Relaxed surfaces of Hf3N2 (R-3m)

Miller indices refer to the conventional cell with roughly a = 3.2 Å, c = 23.3 Å. A slab's termination, or an adsorbate's site, needn't be the most stable one. Unless it was free, the lattice is the bulk crystal's, which may come from another functional.

A (0001) slab with F added as an adsorbate (FHf24N16), relaxed in r2SCAN with the first 20 atoms held:
41
Lattice="6.4182 0 0 -3.2091 5.5583 0 0 0 28.0357" pbc="T T F"
Hf 0 0 6.282
Hf 3.209 0 6.282
Hf -1.605 2.779 6.282
Hf 1.605 2.779 6.282
N 1.605 0.926 7.607
N 4.814 0.926 7.607
N 0 3.706 7.607
N 3.209 3.706 7.607
Hf 0 1.853 8.853
Hf 3.209 1.853 8.853
Hf -1.605 4.632 8.853
Hf 1.605 4.632 8.853
N 0 0 10.151
N 3.209 0 10.151
N -1.605 2.779 10.151
N 1.605 2.779 10.151
Hf 1.605 0.926 11.529
Hf 4.814 0.926 11.529
Hf 0 3.706 11.529
Hf 3.209 3.706 11.529
Hf -0.001 1.852 14.009
Hf 3.21 1.852 14.009
Hf -1.605 4.632 14.011
Hf 1.604 4.633 14.009
N -1.605 2.784 15.389
N 1.604 2.779 15.387
N -3.205 5.556 15.389
N -0.004 5.556 15.389
Hf 1.604 0.927 16.677
Hf 4.813 0.926 16.676
Hf 0 3.705 16.677
Hf 3.208 3.705 16.677
N -0.015 1.844 17.922
N 3.224 1.844 17.922
N -1.605 4.632 17.923
N 1.604 4.649 17.922
Hf 1.605 2.779 19.206
Hf -1.605 2.785 19.282
Hf -3.204 5.556 19.282
Hf -0.006 5.555 19.282
F -1.606 4.631 20.558

A (0001) slab with F added as an adsorbate (FHf24N16), relaxed in r2SCAN with the first 20 atoms held:
41
Lattice="6.4182 0 0 -3.2091 5.5583 0 0 0 28.0357" pbc="T T F"
Hf 0 0 6.282
Hf 3.209 0 6.282
Hf -1.605 2.779 6.282
Hf 1.605 2.779 6.282
N 1.605 0.926 7.607
N 4.814 0.926 7.607
N 0 3.706 7.607
N 3.209 3.706 7.607
Hf 0 1.853 8.853
Hf 3.209 1.853 8.853
Hf -1.605 4.632 8.853
Hf 1.605 4.632 8.853
N 0 0 10.151
N 3.209 0 10.151
N -1.605 2.779 10.151
N 1.605 2.779 10.151
Hf 1.605 0.926 11.529
Hf 4.814 0.926 11.529
Hf 0 3.706 11.529
Hf 3.209 3.706 11.529
Hf 0 1.855 14.011
Hf 3.209 1.853 14.013
Hf -1.602 4.631 14.011
Hf 1.602 4.631 14.011
N 0 0 15.384
N -1.604 2.779 15.382
N 1.604 2.779 15.382
N 0 5.558 15.382
Hf 1.616 0.933 16.655
Hf 4.802 0.933 16.655
Hf 0 3.706 16.673
Hf 3.209 3.692 16.655
N 3.209 1.853 17.895
N 0 1.882 17.954
N -1.579 4.617 17.954
N 1.579 4.617 17.954
Hf 0 0 19.176
Hf 3.209 0.092 19.262
Hf 1.684 2.733 19.262
Hf 4.734 2.733 19.262
F 0 3.706 20.388
